Relaxed point defects in YAl3C3 (Pnma)

Each is one defect in a periodic cell, named by the atoms that it adds and removes. Nearby atoms may have rearranged, and its site needn't be the most stable one. Unless it was free, the lattice is the bulk crystal's, which may come from another functional.

One interstitial C atom (Al48C49Y16, charge +4), loosely relaxed in r2SCAN+rVV10:
113
Lattice="0 6.8338 -5.9204 0 -6.8338 -5.9204 -17.2458 0 0" pbc="T T T"
C -7.043 -0.492 -11.221
Y -17.24 0.854 -10.351
Y -9.072 0.855 -10.204
Al -12.815 -0.855 -9.351
Al -2.273 -0.865 -9.369
C -15.706 -0.839 -9.372
C -4.289 -0.844 -9.386
C -15.711 2.548 -9.37
Al -12.806 2.563 -9.352
C -4.29 2.553 -9.386
Al -2.274 2.573 -9.373
C -10.374 -0.882 -9.319
C -10.38 2.589 -9.324
Al -6.247 -0.778 -9.185
Al -6.247 2.487 -9.182
C -12.966 -2.566 -8.359
C -7.031 -2.564 -8.384
Al -4.147 -2.572 -8.415
C -1.631 -2.552 -8.387
Al -14.944 -2.515 -8.41
Al -14.937 0.855 -8.397
C -12.975 0.854 -8.351
Al -4.044 0.854 -8.381
C -1.693 0.855 -8.374
Al -10.99 -2.613 -8.326
C -7.099 0.853 -8.299
Al -11.031 0.853 -8.227
Y -17.209 -4.257 -7.407
Y -8.689 -4.295 -7.413
Y -8.665 -0.863 -7.351
Y -17.225 -0.842 -7.399
Y -17.227 2.551 -7.396
Y -8.669 2.569 -7.36
C -4.178 -5.98 -6.487
Al -6.217 -2.396 -6.538
Al -6.215 4.097 -6.537
C -15.736 -5.979 -6.401
Al -12.769 -5.98 -6.393
C -10.352 -5.98 -6.39
Al -2.215 -5.98 -6.422
C -15.59 -2.564 -6.409
Al -13.175 -2.564 -6.394
C -10.175 -2.571 -6.38
C -4.289 -2.572 -6.429
Al -2.276 -2.541 -6.418
C -15.649 0.854 -6.404
Al -13.007 0.854 -6.37
C -10.262 0.854 -6.356
Al -6.284 0.856 -6.413
C -4.291 0.854 -6.417
Al -2.287 0.851 -6.374
C -15.593 4.273 -6.406
Al -13.17 4.272 -6.394
C -10.175 4.28 -6.381
C -4.288 4.28 -6.429
Al -2.275 4.251 -6.421
Al -14.939 -4.33 -5.395
C -12.97 -4.271 -5.407
Al -4.063 -4.282 -5.433
C -1.664 -4.262 -5.432
Al -11.009 -4.174 -5.449
C -12.965 -0.864 -5.397
Al -10.984 -0.875 -5.388
C -7.002 -0.91 -5.409
C -1.583 -0.862 -5.439
Al -14.954 -0.833 -5.42
Al -4.246 -0.849 -5.426
Al -14.952 2.541 -5.42
C -12.964 2.572 -5.398
Al -10.983 2.583 -5.389
C -7.015 2.615 -5.412
Al -4.22 2.557 -5.426
C -1.593 2.57 -5.437
Al -11.007 5.883 -5.444
Al -14.937 6.038 -5.398
C -12.968 5.978 -5.407
Al -4.059 5.99 -5.433
C -1.666 5.969 -5.43
C -6.962 -5.978 -5.289
C -7.04 -4.631 -5.301
Y -17.203 -2.576 -4.453
Y -8.644 0.849 -4.453
Y -8.662 -2.543 -4.402
Y -17.223 0.851 -4.437
Y -17.202 4.285 -4.449
Y -8.661 4.253 -4.4
Al -6.261 -0.866 -3.474
C -4.259 -0.854 -3.467
Al -2.25 -0.921 -3.513
Al -6.261 2.575 -3.481
C -4.26 2.562 -3.468
Al -2.249 2.63 -3.507
C -15.608 -0.859 -3.438
Al -13.103 -0.859 -3.429
C -10.181 -0.863 -3.426
C -15.61 2.565 -3.439
Al -13.097 2.566 -3.43
C -10.179 2.569 -3.427
C -7.089 0.855 -2.581
Al -3.844 0.854 -2.564
Al -14.944 -2.613 -2.486
C -7.033 -2.562 -2.463
Al -4.142 -2.554 -2.495
C -1.632 -2.574 -2.469
Al -10.978 0.853 -2.513
C -1.668 0.854 -2.507
C -12.966 -2.56 -2.439
Al -10.991 -2.514 -2.406
Al -14.939 0.854 -2.402
C -12.954 0.854 -2.447
Y -17.209 -0.868 -1.488
Y -8.689 -0.828 -1.494
Al -5.968 0.853 -1.068

One interstitial C atom (Al48C49Y16, charge -2), loosely relaxed in r2SCAN+rVV10:
113
Lattice="0 6.8338 -5.9204 0 -6.8338 -5.9204 -17.2458 0 0" pbc="T T T"
Y -8.647 0.85 -10.387
Y -0.04 0.848 -10.358
C -15.681 -0.877 -9.495
Al -12.65 -0.886 -9.461
C -15.679 2.572 -9.496
Al -12.659 2.581 -9.461
C -10.297 -0.881 -9.42
Al -6.3 -0.838 -9.429
Al -6.3 2.535 -9.428
C -10.294 2.576 -9.419
C -4.307 -0.864 -9.345
Al -2.307 -0.88 -9.266
C -4.307 2.559 -9.345
Al -2.306 2.574 -9.268
Al -14.791 0.846 -8.821
C -12.831 0.847 -8.562
Al -14.917 -2.519 -8.472
C -12.921 -2.554 -8.429
C -6.907 -2.57 -8.386
Al -4.554 -2.571 -8.358
Al -10.888 0.849 -8.404
C -6.968 0.848 -8.393
Al -4.387 0.848 -8.358
C -1.567 0.847 -8.351
Al -10.927 -2.579 -8.342
C -1.529 -2.557 -8.337
Y -17.195 -4.256 -7.387
Y -8.56 -4.278 -7.416
Y -8.567 -0.858 -7.415
Y -17.138 -0.801 -7.367
Y -17.138 2.495 -7.367
Y -8.567 2.557 -7.414
C -15.176 0.854 -6.983
Al -13.125 0.848 -6.59
C -10.145 -5.987 -6.451
Al -2.304 -2.56 -6.46
Al -13.189 -2.533 -6.46
C -10.177 0.848 -6.463
Al -13.186 4.228 -6.46
Al -2.303 4.254 -6.461
C -15.521 -5.986 -6.441
Al -13.146 -5.987 -6.45
Al -6.279 -5.987 -6.395
C -4.313 -5.986 -6.37
Al -2.304 -5.985 -6.366
C -10.145 -2.556 -6.447
C -4.316 -2.57 -6.391
C -15.497 -2.514 -6.431
C -4.305 0.847 -6.388
Al -2.285 0.848 -6.437
C -15.5 4.21 -6.43
C -10.149 4.251 -6.449
C -4.315 4.265 -6.391
Al -6.292 -2.561 -6.321
Al -6.284 0.846 -6.349
Al -6.292 4.257 -6.32
C -15.987 0.846 -5.911
Al -10.933 -4.266 -5.561
Al -10.933 5.961 -5.563
C -12.917 -4.256 -5.499
Al -10.966 -0.853 -5.529
C -12.967 -0.823 -5.465
C -12.966 2.519 -5.464
Al -10.966 2.548 -5.527
C -12.917 5.951 -5.499
Al -14.93 -4.251 -5.42
C -7.085 -4.275 -5.423
Al -4.09 -4.269 -5.396
C -1.725 -4.267 -5.38
C -7.095 -0.853 -5.416
Al -4.049 -0.863 -5.397
C -1.784 -0.879 -5.375
C -7.093 2.546 -5.416
Al -4.05 2.558 -5.396
C -1.784 2.575 -5.376
Al -14.93 5.945 -5.418
C -7.088 5.972 -5.422
Al -4.082 5.965 -5.396
C -1.729 5.963 -5.379
Al -14.962 -0.882 -5.245
Al -14.962 2.576 -5.249
Y -8.671 0.848 -4.451
Y -8.655 4.253 -4.454
Y -8.654 -2.561 -4.448
Y -0.034 -2.575 -4.42
Y -0.034 4.268 -4.42
Y -0.188 0.848 -4.307
Al -12.74 -0.856 -3.481
C -10.334 -0.86 -3.481
Al -6.294 -0.802 -3.489
Al -6.294 2.494 -3.489
Al -12.741 2.552 -3.481
C -10.333 2.556 -3.48
C -15.689 -0.904 -3.377
C -4.316 -0.862 -3.422
Al -2.332 -0.947 -3.357
C -15.687 2.598 -3.378
C -4.316 2.557 -3.422
Al -2.332 2.642 -3.358
Al -14.918 -2.62 -2.55
C -12.922 -2.584 -2.51
C -6.908 -2.569 -2.464
Al -14.93 0.847 -2.53
C -12.93 0.848 -2.494
C -7.065 0.846 -2.475
Al -10.927 -2.562 -2.425
Al -4.548 -2.568 -2.437
C -1.531 -2.582 -2.417
Al -10.933 0.848 -2.429
Al -4.102 0.848 -2.426
C -1.769 0.848 -2.377
Y -17.195 -0.883 -1.466
Y -8.561 -0.865 -1.496

One interstitial C atom (Al48C49Y16, charge +1, atomic moments summing to 0.5 μB), loosely relaxed in r2SCAN+rVV10:
113
Lattice="0 6.8338 -5.9204 0 -6.8338 -5.9204 -17.2458 0 0" pbc="T T T"
Y -17.203 0.854 -10.362
Y -8.625 0.859 -10.368
C -15.558 -0.852 -9.382
Al -2.312 -0.86 -9.431
Al -13.227 -0.849 -9.404
C -10.173 -0.838 -9.422
C -15.575 2.564 -9.379
Al -13.181 2.563 -9.405
C -10.17 2.563 -9.412
Al -2.272 2.563 -9.358
Al -6.308 -0.818 -9.305
C -4.317 -0.847 -9.34
C -4.227 2.564 -9.235
Al -6.161 2.563 -8.923
Al -11.009 -2.496 -8.503
Al -10.99 0.855 -8.487
C -12.975 -2.555 -8.416
Al -4.063 -2.571 -8.376
C -1.745 -2.561 -8.372
C -7.143 -2.534 -8.437
C -1.702 0.838 -8.353
C -12.968 0.856 -8.416
Al -14.958 -2.603 -8.346
C -7.113 0.844 -8.321
Al -4.008 0.827 -8.326
Al -14.958 0.862 -8.325
Y -8.871 -4.27 -7.557
Y -0.08 -4.269 -7.392
Y -8.713 -0.852 -7.425
Y -0.056 -0.855 -7.39
Y -8.708 2.565 -7.4
Y -0.043 2.562 -7.375
Al -6.299 -2.444 -6.622
C -10.393 -5.989 -6.459
C -10.394 -2.551 -6.458
C -10.367 0.852 -6.45
C -10.369 4.275 -6.45
C -15.748 -5.97 -6.431
Al -12.742 -5.979 -6.443
C -4.345 -5.958 -6.389
C -15.748 -2.569 -6.431
Al -12.741 -2.561 -6.443
C -4.345 -2.583 -6.388
Al -12.767 0.85 -6.445
Al -6.316 0.826 -6.447
C -4.315 0.844 -6.373
C -15.733 0.853 -6.423
C -15.734 4.274 -6.423
Al -12.767 4.277 -6.445
Al -6.315 4.302 -6.447
C -4.314 4.282 -6.373
Al -2.341 -5.994 -6.329
Al -2.341 -2.547 -6.329
Al -2.324 0.858 -6.29
Al -2.324 4.268 -6.291
C -7.278 -4.27 -5.931
Al -14.942 -4.27 -5.522
C -12.961 -4.27 -5.452
Al -14.943 -0.859 -5.526
Al -14.936 2.563 -5.471
C -12.966 2.563 -5.463
Al -14.943 5.986 -5.527
Al -10.965 -4.27 -5.394
C -1.63 -4.27 -5.389
C -12.966 -0.855 -5.449
Al -10.974 -0.852 -5.392
C -6.938 -0.889 -5.437
Al -4.494 -0.864 -5.387
C -1.557 -0.86 -5.403
Al -10.974 2.563 -5.443
C -6.923 2.564 -5.424
Al -4.545 2.563 -5.401
C -1.535 2.563 -5.401
C -12.966 5.982 -5.45
Al -10.974 5.98 -5.393
C -6.937 6.016 -5.437
Al -4.491 5.991 -5.386
C -1.557 5.987 -5.404
Al -4.32 -4.27 -5.308
C -6.595 -4.27 -4.852
Y -8.601 0.843 -4.479
Y -8.602 4.286 -4.48
Y -17.203 -2.56 -4.443
Y -8.625 -2.568 -4.446
Y -17.199 0.853 -4.443
Y -17.199 4.274 -4.441
C -15.558 -0.854 -3.461
Al -13.227 -0.858 -3.484
C -10.172 -0.869 -3.5
Al -2.311 -0.847 -3.51
C -15.663 2.563 -3.451
Al -12.957 2.564 -3.487
C -10.311 2.564 -3.536
Al -2.324 2.564 -3.52
Al -6.308 -0.888 -3.384
C -4.316 -0.859 -3.42
Al -6.321 2.563 -3.382
C -4.328 2.564 -3.434
Al -10.99 -2.562 -2.567
Al -11.009 0.79 -2.583
C -12.968 -2.563 -2.496
C -12.975 0.849 -2.495
C -7.144 0.826 -2.516
Al -4.063 0.864 -2.455
C -1.745 0.855 -2.451
Al -14.958 -2.568 -2.404
C -7.112 -2.55 -2.4
Al -4.008 -2.534 -2.405
C -1.702 -2.545 -2.433
Al -14.958 0.896 -2.425
Y -8.713 -0.857 -1.502
Y -0.056 -0.851 -1.47
Al -6.299 0.737 -0.701

One interstitial C atom (Al48C49Y16, charge +3, atomic moments summing to 0.5 μB), loosely relaxed in r2SCAN+rVV10:
113
Lattice="0 6.8338 -5.9204 0 -6.8338 -5.9204 -17.2458 0 0" pbc="T T T"
C -7.077 -0.517 -11.225
Y 0.002 0.853 -10.351
Y -8.987 0.856 -10.191
Al -2.287 -0.872 -9.362
C -15.71 -0.839 -9.371
C -4.307 -0.843 -9.392
C -15.713 2.547 -9.37
C -4.306 2.551 -9.392
Al -2.287 2.577 -9.362
Al -12.766 -0.856 -9.342
C -10.393 -0.877 -9.31
Al -12.765 2.564 -9.343
C -10.396 2.587 -9.311
Al -6.279 -0.781 -9.215
Al -6.279 2.491 -9.213
C -12.959 -2.568 -8.354
C -7.011 -2.571 -8.386
Al -4.226 -2.57 -8.416
C -1.612 -2.55 -8.391
Al -14.936 -2.515 -8.408
Al -14.929 0.855 -8.402
Al -4.075 0.854 -8.385
C -1.699 0.853 -8.373
Al -10.976 -2.613 -8.323
C -12.969 0.854 -8.347
C -7.103 0.854 -8.302
Al -11.017 0.854 -8.234
Y -17.208 -4.255 -7.407
Y -8.672 -4.301 -7.402
Y -17.225 -0.845 -7.4
Y -17.226 2.551 -7.398
Y -8.656 2.575 -7.351
Y -8.651 -0.869 -7.346
C -4.174 -5.981 -6.496
Al -6.244 -2.492 -6.5
Al -6.239 4.186 -6.503
C -15.733 -5.98 -6.398
Al -12.746 -5.979 -6.388
C -10.36 -5.98 -6.384
Al -2.213 -5.98 -6.427
C -15.592 -2.564 -6.407
Al -13.145 -2.568 -6.389
C -10.173 -2.574 -6.376
C -4.294 -2.577 -6.431
Al -2.285 -2.534 -6.432
Al -2.298 0.849 -6.373
C -15.641 0.854 -6.404
Al -13.004 0.854 -6.371
C -10.259 0.854 -6.355
Al -6.294 0.857 -6.416
C -4.3 0.854 -6.42
Al -2.283 4.245 -6.434
C -15.595 4.271 -6.406
Al -13.142 4.276 -6.388
C -10.173 4.283 -6.376
C -4.292 4.283 -6.432
C -6.975 -5.97 -5.357
Al -14.932 -4.327 -5.392
C -12.962 -4.271 -5.4
Al -4.055 -4.285 -5.439
C -1.68 -4.261 -5.431
Al -10.992 -4.189 -5.437
C -12.958 -0.864 -5.395
Al -10.972 -0.876 -5.385
C -6.991 -0.915 -5.417
Al -4.292 -0.856 -5.437
C -1.58 -0.863 -5.441
Al -14.948 -0.836 -5.415
Al -14.948 2.544 -5.415
C -12.957 2.572 -5.395
Al -10.972 2.584 -5.386
C -7.005 2.621 -5.419
Al -4.258 2.563 -5.436
C -1.592 2.57 -5.44
Al -10.991 5.898 -5.434
Al -14.931 6.035 -5.392
C -12.961 5.98 -5.4
Al -4.057 5.991 -5.438
C -1.678 5.968 -5.431
C -7.08 -4.589 -5.304
Y -17.204 -2.577 -4.453
Y -8.645 -2.57 -4.398
Y -17.227 0.852 -4.435
Y -8.649 0.852 -4.448
Y -17.204 4.287 -4.45
Y -8.643 4.28 -4.397
Al -6.272 -0.864 -3.48
C -4.267 -0.854 -3.474
Al -2.259 -0.934 -3.518
Al -6.271 2.57 -3.487
C -4.267 2.562 -3.474
Al -2.259 2.642 -3.51
C -15.614 -0.859 -3.437
Al -13.068 -0.858 -3.426
C -10.191 -0.86 -3.424
C -15.615 2.566 -3.437
Al -13.065 2.566 -3.426
C -10.19 2.568 -3.424
C -7.085 0.854 -2.591
Al -3.839 0.854 -2.572
Al -14.936 -2.612 -2.485
C -7.014 -2.556 -2.463
Al -4.217 -2.557 -2.496
C -1.614 -2.575 -2.473
Al -10.967 0.854 -2.504
C -1.672 0.853 -2.512
C -12.96 -2.557 -2.433
Al -10.978 -2.512 -2.402
Al -14.934 0.854 -2.404
C -12.95 0.854 -2.443
Y -17.206 -0.87 -1.489
Y -8.672 -0.824 -1.482
Al -5.964 0.843 -1.073

One interstitial C atom (Al48C49Y16, charge -1, atomic moments summing to 0.5 μB), loosely relaxed in r2SCAN+rVV10:
113
Lattice="0 6.8338 -5.9204 0 -6.8338 -5.9204 -17.2458 0 0" pbc="T T T"
Y -8.644 0.847 -10.389
Y -0.04 0.847 -10.362
C -15.695 -0.876 -9.481
Al -12.635 -0.887 -9.455
C -15.695 2.572 -9.482
Al -12.636 2.582 -9.455
C -10.296 -0.881 -9.419
Al -6.305 -0.85 -9.437
Al -6.305 2.546 -9.438
C -10.295 2.576 -9.418
C -4.312 -0.862 -9.347
Al -2.319 -0.869 -9.27
C -4.312 2.558 -9.347
Al -2.319 2.564 -9.271
Al -14.781 0.848 -8.83
C -12.827 0.847 -8.557
Al -14.916 -2.528 -8.471
C -12.921 -2.558 -8.43
C -6.909 -2.571 -8.386
Al -4.559 -2.569 -8.36
Al -10.881 0.847 -8.406
C -6.94 0.848 -8.393
Al -4.473 0.848 -8.36
C -1.536 0.848 -8.354
Al -10.921 -2.575 -8.34
C -1.524 -2.554 -8.339
Y -17.204 -4.261 -7.38
Y -8.559 -4.276 -7.417
Y -8.562 -0.861 -7.415
Y -17.163 -0.812 -7.38
Y -17.164 2.508 -7.38
Y -8.562 2.555 -7.413
C -15.153 0.85 -6.969
Al -13.077 0.848 -6.578
Al -2.31 -2.563 -6.456
Al -13.162 -2.541 -6.46
C -10.184 0.847 -6.464
Al -13.16 4.236 -6.461
Al -2.311 4.257 -6.457
C -15.521 -5.987 -6.434
Al -13.139 -5.986 -6.449
C -10.143 -5.986 -6.448
Al -6.283 -5.987 -6.396
C -4.316 -5.986 -6.376
Al -2.311 -5.986 -6.371
C -10.148 -2.557 -6.447
C -4.318 -2.569 -6.394
C -15.505 -2.518 -6.422
C -4.309 0.848 -6.392
Al -2.296 0.847 -6.446
C -15.505 4.213 -6.422
C -10.148 4.251 -6.447
C -4.318 4.265 -6.394
Al -6.294 -2.56 -6.321
Al -6.288 0.848 -6.335
Al -6.294 4.256 -6.321
C -15.954 0.846 -5.916
Al -10.929 -4.269 -5.559
Al -10.929 5.964 -5.56
C -12.916 -4.259 -5.491
Al -10.957 -0.858 -5.53
C -12.958 -0.828 -5.462
C -12.958 2.524 -5.463
Al -10.957 2.552 -5.531
C -12.915 5.954 -5.491
Al -14.923 -4.251 -5.414
C -7.088 -4.275 -5.426
Al -4.102 -4.271 -5.399
C -1.725 -4.27 -5.384
C -7.098 -0.851 -5.415
Al -4.062 -0.862 -5.401
C -1.777 -0.879 -5.381
C -7.096 2.547 -5.415
Al -4.063 2.557 -5.401
C -1.777 2.574 -5.381
Al -14.923 5.945 -5.414
C -7.088 5.97 -5.425
Al -4.098 5.966 -5.398
C -1.727 5.965 -5.384
Al -14.939 -0.911 -5.233
Al -14.939 2.605 -5.235
Y -8.654 -2.56 -4.451
Y -0.04 -2.579 -4.417
Y -8.673 0.85 -4.448
Y -8.654 4.254 -4.45
Y -0.04 4.274 -4.419
Y -0.195 0.847 -4.304
Al -12.698 -0.854 -3.479
C -10.343 -0.861 -3.48
Al -6.298 -0.801 -3.491
Al -12.7 2.55 -3.479
Al -6.297 2.497 -3.49
C -10.345 2.556 -3.48
C -15.722 -0.901 -3.388
C -4.32 -0.863 -3.426
Al -2.341 -0.948 -3.361
C -15.723 2.595 -3.389
C -4.319 2.559 -3.426
Al -2.341 2.643 -3.361
Al -14.916 -2.611 -2.551
C -12.92 -2.581 -2.51
C -6.91 -2.567 -2.466
Al -14.931 0.847 -2.535
C -12.931 0.848 -2.495
C -7.063 0.848 -2.476
Al -10.921 -2.564 -2.42
Al -4.559 -2.568 -2.44
C -1.526 -2.585 -2.419
Al -10.929 0.848 -2.42
Al -4.129 0.848 -2.431
C -1.749 0.847 -2.383
Y -17.205 -0.879 -1.459
Y -8.559 -0.862 -1.494

One interstitial Y atom (Al48C48Y17, charge +3), loosely relaxed in r2SCAN+rVV10:
113
Lattice="0 6.8338 -5.9204 0 -6.8338 -5.9204 -17.2458 0 0" pbc="T T T"
Y -14.131 0.851 -10.374
Y -8.54 0.85 -10.352
Y -0.054 0.854 -10.369
C -10.346 -0.883 -9.362
C -4.324 -0.856 -9.371
Al -2.336 -0.867 -9.433
C -15.683 -0.838 -9.379
C -15.68 2.545 -9.382
C -10.345 2.589 -9.362
C -4.324 2.562 -9.371
Al -2.336 2.572 -9.433
Al -12.498 -0.995 -9.288
Al -6.292 -0.852 -9.316
Al -6.292 2.558 -9.316
Al -12.498 2.7 -9.288
Al -10.882 -2.731 -8.404
C -12.895 -2.627 -8.358
C -7.095 -2.558 -8.382
Al -4.117 -2.566 -8.385
C -1.718 -2.572 -8.388
Al -14.918 -2.464 -8.379
C -12.917 0.853 -8.373
Al -10.871 0.853 -8.362
C -7.133 0.853 -8.387
Al -4.078 0.853 -8.385
C -1.755 0.853 -8.39
Al -14.98 0.853 -8.032
Y -8.58 -4.292 -7.411
Y -0.068 -4.27 -7.414
Y -8.63 -0.875 -7.385
Y -0.118 -0.845 -7.406
Y -8.629 2.581 -7.383
Y -0.118 2.551 -7.407
Al -12.478 -5.98 -6.592
Al -6.299 -2.569 -6.46
C -15.771 -2.441 -6.484
Al -6.304 0.853 -6.476
C -15.772 4.147 -6.485
Al -6.299 4.274 -6.46
C -15.695 -5.984 -6.414
C -10.351 -5.981 -6.45
Al -6.293 -5.981 -6.437
C -4.319 -5.981 -6.411
Al -2.339 -5.981 -6.389
C -10.308 -2.575 -6.41
C -4.324 -2.568 -6.416
Al -2.345 -2.563 -6.355
Al -12.627 -2.534 -6.42
Al -12.638 0.853 -6.371
C -10.323 0.853 -6.392
C -4.331 0.853 -6.419
Al -12.624 4.239 -6.421
C -10.308 4.281 -6.41
C -4.324 4.274 -6.416
Al -2.345 4.269 -6.354
C -15.775 0.853 -6.313
Al -2.352 0.853 -6.333
Al -14.96 -3.935 -5.631
Al -14.96 5.644 -5.64
Al -14.935 -0.837 -5.487
Al -14.934 2.543 -5.487
C -12.917 -4.262 -5.428
Al -10.862 -4.261 -5.43
C -6.994 -4.282 -5.42
Al -4.411 -4.272 -5.421
C -1.586 -4.265 -5.434
C -12.921 -0.862 -5.43
C -6.97 -0.865 -5.441
Al -4.437 -0.856 -5.43
C -1.588 -0.85 -5.412
C -12.921 2.567 -5.43
C -6.97 2.571 -5.44
Al -4.438 2.562 -5.429
C -1.587 2.556 -5.413
C -12.917 5.967 -5.429
Al -10.862 5.968 -5.43
C -6.992 5.988 -5.421
Al -4.411 5.978 -5.421
C -1.584 5.971 -5.433
Al -10.908 -0.857 -5.334
Al -10.908 2.562 -5.334
Y -8.519 0.853 -4.451
Y -8.544 -2.553 -4.436
Y -0.022 -2.55 -4.423
Y -17.23 0.854 -4.408
Y -8.545 4.261 -4.436
Y -0.019 4.255 -4.423
Al -13.215 -0.852 -3.47
C -4.321 -0.857 -3.456
C -10.082 -0.834 -3.477
Al -2.339 -0.831 -3.495
C -10.082 2.54 -3.477
Al -2.338 2.537 -3.496
Al -13.215 2.558 -3.47
C -4.321 2.563 -3.456
C -15.506 -0.877 -3.446
Al -6.286 -0.872 -3.412
C -15.506 2.584 -3.445
Al -6.285 2.578 -3.412
Al -10.904 0.853 -2.665
Al -14.917 -2.663 -2.46
C -7.095 -2.57 -2.461
Al -4.118 -2.562 -2.465
C -1.719 -2.556 -2.467
Al -10.881 -2.398 -2.484
C -12.904 0.853 -2.539
C -7.029 0.853 -2.46
Al -4.243 0.853 -2.466
C -1.659 0.853 -2.466
C -12.895 -2.501 -2.438
Al -14.925 0.852 -2.38
Y -0.071 -0.859 -1.495
Y -8.58 -0.837 -1.489

One interstitial Al atom (Al49C48Y16, charge +3), loosely relaxed in r2SCAN+rVV10:
113
Lattice="0 6.8338 -5.9204 0 -6.8338 -5.9204 -17.2458 0 0" pbc="T T T"
Al -11.9 0.852 -10.371
Y -8.639 0.853 -10.373
Y -0.047 0.853 -10.347
C -15.481 -0.887 -9.355
Al -6.283 -0.853 -9.421
C -4.284 -0.855 -9.374
C -10.245 -0.802 -9.411
C -10.245 2.506 -9.411
C -15.481 2.591 -9.355
Al -6.283 2.557 -9.421
C -4.284 2.56 -9.374
Al -13.287 -0.982 -9.289
Al -2.305 -0.856 -9.33
Al -2.305 2.56 -9.33
Al -13.287 2.687 -9.289
C -12.884 0.852 -8.489
Al -14.939 -2.723 -8.39
C -12.938 -2.634 -8.352
C -6.91 -2.572 -8.39
Al -4.474 -2.566 -8.391
C -1.501 -2.558 -8.382
Al -10.939 -2.482 -8.374
Al -14.953 0.852 -8.383
C -6.881 0.852 -8.385
Al -4.501 0.852 -8.387
C -1.471 0.852 -8.384
Al -10.856 0.852 -8.192
Y -8.555 -4.262 -7.414
Y -0.015 -4.293 -7.405
Y -17.208 -0.876 -7.387
Y -8.514 -0.849 -7.4
Y -17.208 2.581 -7.387
Y -8.514 2.553 -7.401
Al -13.307 -5.982 -6.568
C -10.115 -2.502 -6.457
Al -2.293 0.851 -6.466
C -10.114 4.206 -6.456
C -15.484 -5.982 -6.449
Al -6.275 -5.981 -6.424
C -4.285 -5.981 -6.417
Al -2.302 -5.982 -6.388
C -15.501 -2.598 -6.398
Al -13.133 -2.591 -6.394
Al -6.27 -2.561 -6.369
C -4.283 -2.568 -6.42
Al -2.299 -2.575 -6.449
C -15.494 0.852 -6.416
Al -13.105 0.852 -6.426
C -10.123 0.852 -6.382
Al -6.265 0.852 -6.351
C -4.275 0.852 -6.421
C -15.5 4.303 -6.398
Al -13.133 4.295 -6.394
Al -6.27 4.265 -6.369
C -4.283 4.273 -6.42
Al -2.299 4.28 -6.448
C -10.24 -5.982 -6.344
Al -10.865 -4.079 -5.54
Al -10.911 -0.851 -5.498
Al -10.911 2.556 -5.498
Al -10.865 5.782 -5.539
C -12.884 -4.371 -5.362
Al -14.963 -4.288 -5.415
C -7.004 -4.269 -5.434
Al -4.267 -4.274 -5.425
C -1.575 -4.283 -5.417
Al -14.908 -0.855 -5.361
C -12.908 -0.871 -5.447
Al -4.209 -0.857 -5.432
C -1.602 -0.871 -5.444
C -7.014 -0.848 -5.414
Al -14.908 2.559 -5.36
C -12.908 2.575 -5.447
C -7.014 2.553 -5.414
Al -4.207 2.562 -5.432
C -1.603 2.575 -5.445
Al -14.963 5.992 -5.414
C -7.004 5.974 -5.434
Al -4.268 5.979 -5.425
C -1.575 5.988 -5.417
C -12.884 6.075 -5.362
Y -0.056 0.852 -4.458
Y -0.018 -2.562 -4.436
Y -8.574 -2.549 -4.43
Y -8.635 0.852 -4.417
Y -8.573 4.253 -4.43
Y -0.018 4.265 -4.438
C -4.28 -0.857 -3.458
C -15.739 -0.833 -3.479
Al -12.637 -0.848 -3.48
Al -6.268 -0.802 -3.47
C -15.739 2.537 -3.478
Al -6.268 2.507 -3.471
Al -12.637 2.552 -3.48
C -4.28 2.562 -3.458
C -10.329 -0.873 -3.447
Al -2.301 -0.905 -3.444
C -10.329 2.577 -3.447
Al -2.301 2.61 -3.444
Al -14.931 0.852 -2.641
Al -10.938 -2.647 -2.453
C -6.91 -2.558 -2.469
Al -4.474 -2.564 -2.47
C -1.502 -2.572 -2.461
Al -14.938 -2.406 -2.47
C -12.934 0.852 -2.533
C -7.044 0.852 -2.466
Al -4.136 0.852 -2.469
C -1.647 0.852 -2.463
C -12.937 -2.496 -2.432
Al -10.932 0.852 -2.372
Y -8.555 -0.867 -1.494
Y -0.015 -0.837 -1.485
